Relaxed structures from a DFT study of these cases:
- pseudomorphic V on Ir(110)
- V (Im-3m)

They can include metastable forms and reference structures, such as a clean host or a free molecule. Learned potentials proposed many of the starting structures, and made any amorphous part.

Whole layers (Ir11V, net moment 1.5 μB), relaxed in r2SCAN+rVV10 with the first 3 atoms held:
12
Lattice="2.7111 0 0 0 3.834 0 0 0 35.6" pbc="T T F"
Ir 0 0 2
Ir 1.355 1.917 3.355
Ir 0 0 4.711
Ir 1.355 1.917 6.075
Ir 0 0 7.395
Ir 1.355 1.917 8.758
Ir 0 0 10.116
Ir 1.355 1.917 11.461
Ir 0 0 12.833
Ir 1.355 1.917 14.201
Ir 0 0 15.655
V 1.355 1.917 16.71

Whole layers (Ir11V, net moment 0.9 μB), relaxed in PBEsol with the first 3 atoms held:
12
Lattice="2.7085 0 0 0 3.8304 0 0 0 35.5665" pbc="T T F"
Ir 0 0 1.998
Ir 1.354 1.915 3.352
Ir 0 0 4.707
Ir 1.354 1.915 6.066
Ir 0 0 7.387
Ir 1.354 1.915 8.746
Ir 0 0 10.107
Ir 1.354 1.915 11.448
Ir 0 0 12.818
Ir 1.354 1.915 14.197
Ir 0 0 15.662
V 1.354 1.915 16.657

Whole layers (Ir11V, net moment 0.9 μB), relaxed in rev-vdW-DF2 with the first 3 atoms held:
12
Lattice="2.7288 0 0 0 3.8591 0 0 0 35.8332" pbc="T T F"
Ir 0 0 2.013
Ir 1.364 1.93 3.377
Ir 0 0 4.742
Ir 1.364 1.93 6.113
Ir 0 0 7.443
Ir 1.364 1.93 8.812
Ir 0 0 10.184
Ir 1.364 1.93 11.535
Ir 0 0 12.915
Ir 1.364 1.93 14.306
Ir 0 0 15.79
V 1.364 1.93 16.78

Whole layers (Ir11V, net moment 1.1 μB), relaxed in RPBE with the first 3 atoms held:
12
Lattice="2.7481 0 0 0 3.8864 0 0 0 36.0866" pbc="T T F"
Ir 0 0 2.027
Ir 1.374 1.943 3.401
Ir 0 0 4.775
Ir 1.375 1.943 6.159
Ir 0.001 0 7.495
Ir 1.376 1.943 8.875
Ir 0.003 0 10.257
Ir 1.377 1.943 11.617
Ir 0.003 0 13.007
Ir 1.379 1.943 14.408
Ir 0.007 0 15.902
V 1.383 1.943 16.913

Whole layers (Ir11V2, net moment 0.4 μB), relaxed in PBEsol with the first 3 atoms held:
13
Lattice="2.7085 0 0 0 3.8304 0 0 0 35.5665" pbc="T T F"
Ir 0 0 1.998
Ir 1.354 1.915 3.352
Ir 0 0 4.707
Ir 1.354 1.915 6.067
Ir 0 0 7.386
Ir 1.355 1.915 8.75
Ir 0 0 10.102
Ir 1.355 1.915 11.441
Ir 0.001 0 12.826
Ir 1.355 1.915 14.185
Ir 0.001 0 15.652
V 1.355 1.915 16.823
V 0.001 0 18.037

Whole layers (Ir11V2, net moment 0.5 μB), relaxed in rev-vdW-DF2 with the first 3 atoms held:
13
Lattice="2.7288 0 0 0 3.8591 0 0 0 35.8332" pbc="T T F"
Ir 0 0 2.013
Ir 1.364 1.93 3.377
Ir 0 0 4.742
Ir 1.364 1.93 6.114
Ir 0 0 7.441
Ir 1.365 1.93 8.817
Ir 0 0 10.178
Ir 1.365 1.93 11.527
Ir 0 0 12.925
Ir 1.364 1.93 14.293
Ir 0 0 15.78
V 1.364 1.93 16.948
V 0 0 18.174

Whole layers (Ir11V2, net moment 0.5 μB), relaxed in RPBE with the first 3 atoms held:
13
Lattice="2.7481 0 0 0 3.8864 0 0 0 36.0866" pbc="T T F"
Ir 0 0 2.027
Ir 1.374 1.943 3.401
Ir 0 0 4.775
Ir 1.374 1.943 6.159
Ir 0.001 0 7.492
Ir 1.375 1.943 8.879
Ir 0.001 0 10.25
Ir 1.376 1.943 11.606
Ir 0.002 0 13.016
Ir 1.376 1.943 14.395
Ir 0.003 0 15.893
V 1.377 1.943 17.068
V 0.004 0 18.325

Whole layers (Ir11V2, net moment 0.9 μB), relaxed in r2SCAN+rVV10 with the first 3 atoms held:
13
Lattice="2.7111 0 0 0 3.834 0 0 0 35.6" pbc="T T F"
Ir 0 0 2
Ir 1.355 1.917 3.355
Ir 0 0 4.711
Ir 1.356 1.917 6.077
Ir 0 0 7.392
Ir 1.356 1.917 8.764
Ir 0 0 10.115
Ir 1.356 1.917 11.451
Ir 0 0 12.843
Ir 1.356 1.917 14.203
Ir 0 0 15.655
V 1.355 1.917 16.842
V 2.71 0 18.123

Whole layers (Ir11V2, net moment 3.4 μB), relaxed in r2SCAN+rVV10 with the first 3 atoms held:
13
Lattice="2.7111 0 0 0 3.834 0 0 0 35.6" pbc="T T F"
Ir 0 0 2
Ir 1.355 1.917 3.355
Ir 0 0 4.711
Ir 1.355 1.917 6.077
Ir 0 0 7.393
Ir 1.355 1.917 8.759
Ir 0 0 10.121
Ir 1.355 1.917 11.45
Ir 0 0 12.844
Ir 1.355 1.917 14.191
Ir 0 0 15.694
V 1.355 1.917 16.698
V 1.355 0 18.214

Whole layers (Ir11V2, net moment 0.9 μB), relaxed in r2SCAN+rVV10 with the first 3 atoms held:
13
Lattice="2.7111 0 0 0 3.834 0 0 0 35.6" pbc="T T F"
Ir 0 0 2
Ir 1.355 1.917 3.355
Ir 0 0 4.711
Ir 1.355 1.917 6.076
Ir 0 0 7.388
Ir 1.355 1.917 8.772
Ir 0 0 10.106
Ir 1.355 1.917 11.467
Ir 0 0 12.843
Ir 1.355 1.917 14.211
Ir 0 0 15.524
V 0 1.917 16.914
V 1.355 0 17.926

Whole layers (Ir11V2, net moment 2.5 μB), relaxed in r2SCAN+rVV10 with the first 3 atoms held:
13
Lattice="2.7111 0 0 0 3.834 0 0 0 35.6" pbc="T T F"
Ir 0 0 2
Ir 1.355 1.917 3.355
Ir 0 0 4.711
Ir 1.355 1.917 6.074
Ir 0 0 7.392
Ir 1.355 1.917 8.77
Ir 0 0 10.103
Ir 1.355 1.917 11.469
Ir 0 0 12.834
Ir 1.355 1.917 14.199
Ir 0 0 15.546
V 0 1.917 16.897
V 0 0 18.355

Whole layers (Ir11V3), relaxed in PBEsol with the first 3 atoms held:
14
Lattice="2.7085 0 0 0 3.8304 0 0 0 35.5665" pbc="T T F"
Ir 0 0 1.998
Ir 1.354 1.915 3.352
Ir 0 0 4.707
Ir 1.355 1.915 6.066
Ir 0.001 0 7.385
Ir 1.354 1.915 8.753
Ir 2.707 0 10.103
Ir 1.356 1.915 11.444
Ir 0.003 0 12.822
Ir 1.357 1.915 14.18
Ir 2.685 0 15.609
V 1.479 1.915 16.804
V 0.567 0 18.094
V 2.208 1.915 19.13

Whole layers (Ir11V3), relaxed in rev-vdW-DF2 with the first 3 atoms held:
14
Lattice="2.7288 0 0 0 3.8591 0 0 0 35.8332" pbc="T T F"
Ir 0 0 2.013
Ir 1.364 1.93 3.377
Ir 0 0 4.742
Ir 1.365 1.93 6.114
Ir 0.001 0 7.441
Ir 1.365 1.93 8.82
Ir 2.728 0 10.179
Ir 1.367 1.93 11.531
Ir 0.004 0 12.92
Ir 1.368 1.93 14.287
Ir 2.705 0 15.739
V 1.49 1.93 16.931
V 0.558 0 18.229
V 2.208 1.93 19.267

Whole layers (Ir11V3, net moment 0.6 μB), relaxed in RPBE with the first 3 atoms held:
14
Lattice="2.7481 0 0 0 3.8864 0 0 0 36.0866" pbc="T T F"
Ir 0 0 2.027
Ir 1.374 1.943 3.401
Ir 0 0 4.775
Ir 1.374 1.943 6.159
Ir 0.001 0 7.491
Ir 1.374 1.943 8.882
Ir 2.746 0 10.251
Ir 1.375 1.943 11.609
Ir 0.002 0 13.012
Ir 1.378 1.943 14.389
Ir 2.719 0 15.849
V 1.505 1.943 17.052
V 0.581 0 18.377
V 2.235 1.943 19.46

Whole layers (Ir11V3, net moment 1.1 μB), relaxed in r2SCAN+rVV10 with the first 3 atoms held:
14
Lattice="2.7111 0 0 0 3.834 0 0 0 35.6" pbc="T T F"
Ir 0 0 2
Ir 1.355 1.917 3.355
Ir 0 0 4.711
Ir 1.355 1.917 6.077
Ir 2.71 0 7.391
Ir 1.354 1.917 8.765
Ir 2.708 0 10.115
Ir 1.353 1.917 11.454
Ir 2.71 0 12.843
Ir 1.358 1.917 14.196
Ir 2.67 0 15.628
V 1.546 1.917 16.818
V 0.728 0 18.103
V 2.392 1.917 19.238

Whole layers (Ir11V3, net moment 1.4 μB), relaxed in r2SCAN+rVV10 with the first 3 atoms held:
14
Lattice="2.7111 0 0 0 3.834 0 0 0 35.6" pbc="T T F"
Ir 0 0 2
Ir 1.355 1.917 3.355
Ir 0 0 4.711
Ir 1.355 1.917 6.078
Ir 0 0 7.393
Ir 1.355 1.917 8.761
Ir 0 0 10.119
Ir 1.355 1.917 11.452
Ir 0 0 12.843
Ir 1.355 1.917 14.19
Ir 0 0 15.683
V 1.355 1.917 16.737
V 1.355 0 18.139
V 1.355 1.917 19.475

Whole layers (Ir11V3, net moment 1.1 μB), relaxed in r2SCAN+rVV10 with the first 3 atoms held:
14
Lattice="2.7111 0 0 0 3.834 0 0 0 35.6" pbc="T T F"
Ir 0 0 2
Ir 1.355 1.917 3.355
Ir 0 0 4.711
Ir 1.356 1.917 6.077
Ir 0 0 7.391
Ir 1.356 1.917 8.765
Ir 0.002 0 10.114
Ir 1.357 1.917 11.453
Ir 0 0 12.842
Ir 1.353 1.917 14.195
Ir 0.041 0 15.627
V 1.164 1.917 16.817
V 1.984 0 18.103
V 0.32 1.917 19.237

Whole layers (Ir11V3, net moment 1.9 μB), relaxed in r2SCAN+rVV10 with the first 3 atoms held:
14
Lattice="2.7111 0 0 0 3.834 0 0 0 35.6" pbc="T T F"
Ir 0 0 2
Ir 1.355 1.917 3.355
Ir 0 0 4.711
Ir 1.355 1.917 6.076
Ir 0 0 7.389
Ir 1.355 1.917 8.774
Ir 0 0 10.106
Ir 1.355 1.917 11.47
Ir 0 0 12.846
Ir 1.355 1.917 14.22
Ir 0 0 15.524
V 0 1.917 16.903
V 1.355 0 17.956
V 1.355 1.917 19.357

Whole layers (Ir11V3, net moment 1.4 μB), relaxed in r2SCAN+rVV10 with the first 3 atoms held:
14
Lattice="2.7111 0 0 0 3.834 0 0 0 35.6" pbc="T T F"
Ir 0 0 2
Ir 1.355 1.917 3.355
Ir 0 0 4.711
Ir 1.355 1.917 6.075
Ir 0 0 7.395
Ir 1.355 1.917 8.773
Ir 0 0 10.104
Ir 1.355 1.917 11.474
Ir 0 0 12.831
Ir 1.355 1.917 14.209
Ir 0 0 15.549
V 0 1.917 16.92
V 0 0 18.352
V 1.355 1.917 19.408

Whole layers (Ir11V3, net moment 1.8 μB), relaxed in r2SCAN+rVV10 with the first 3 atoms held:
14
Lattice="2.7111 0 0 0 3.834 0 0 0 35.6" pbc="T T F"
Ir 0 0 2
Ir 1.355 1.917 3.355
Ir 0 0 4.711
Ir 1.355 1.917 6.074
Ir 0 0 7.394
Ir 1.355 1.917 8.772
Ir 0 0 10.104
Ir 1.355 1.917 11.474
Ir 0 0 12.829
Ir 1.355 1.917 14.206
Ir 0 0 15.542
V 0 1.917 16.931
V 0 0 18.326
V 0 1.917 19.726

Whole layers (Ir11V, net moment 0.3 μB), relaxed in r2SCAN+rVV10 with the first 3 atoms held:
12
Lattice="2.7111 0 0 0 3.834 0 0 0 35.6" pbc="T T F"
Ir 0 0 2
Ir 1.355 1.917 3.355
Ir 0 0 4.711
Ir 1.355 1.917 6.067
Ir 0 0 7.398
Ir 1.355 1.917 8.754
Ir 0 0 10.11
Ir 1.355 1.917 11.495
Ir 0 0 12.854
Ir 1.355 1.917 14.191
V 0 0 15.554
Ir 1.355 1.917 16.754

Whole layers (Ir11V), relaxed in PBEsol with the first 3 atoms held:
12
Lattice="2.7085 0 0 0 3.8304 0 0 0 35.5665" pbc="T T F"
Ir 0 0 1.998
Ir 1.354 1.915 3.352
Ir 0 0 4.707
Ir 1.354 1.915 6.058
Ir 0 0 7.388
Ir 1.354 1.915 8.745
Ir 0 0 10.098
Ir 1.354 1.915 11.479
Ir 0 0 12.838
Ir 1.354 1.915 14.175
V 0 0 15.528
Ir 1.354 1.915 16.722

Whole layers (Ir11V), relaxed in rev-vdW-DF2 with the first 3 atoms held:
12
Lattice="2.7288 0 0 0 3.8591 0 0 0 35.8332" pbc="T T F"
Ir 0 0 2.013
Ir 1.364 1.93 3.377
Ir 0 0 4.742
Ir 1.364 1.93 6.106
Ir 0 0 7.443
Ir 1.364 1.93 8.812
Ir 0 0 10.174
Ir 1.364 1.93 11.567
Ir 0 0 12.938
Ir 1.364 1.93 14.285
V 0 0 15.636
Ir 1.364 1.93 16.853

Whole layers (Ir11V), relaxed in RPBE with the first 3 atoms held:
12
Lattice="2.7481 0 0 0 3.8864 0 0 0 36.0866" pbc="T T F"
Ir 0 0 2.027
Ir 1.374 1.943 3.401
Ir 0 0 4.775
Ir 1.374 1.943 6.15
Ir 0 0 7.494
Ir 1.374 1.943 8.873
Ir 0 0 10.244
Ir 1.374 1.943 11.647
Ir 0 0 13.025
Ir 1.374 1.943 14.383
V 0 0 15.747
Ir 1.374 1.943 16.974
